Relaxed surfaces of HfS2 (P63/mmc)

Miller indices refer to the conventional cell with roughly a = 3.5 Å, c = 11.8 Å. A slab's termination, or an adsorbate's site, needn't be the most stable one. Unless it was free, the lattice is the bulk crystal's, which may come from another functional.

A (0001) slab (2 Hf and 4 S atoms), relaxed in r2SCAN+rVV10:
6
Lattice="3.5238 0 0 -1.7619 3.0517 0 0 0 24.3374" pbc="T T F"
S 1.762 1.017 7.5
Hf 0 2.034 9.056
S 1.762 1.017 10.612
S 0 2.034 13.726
Hf 1.762 1.017 15.282
S 0 2.034 16.837
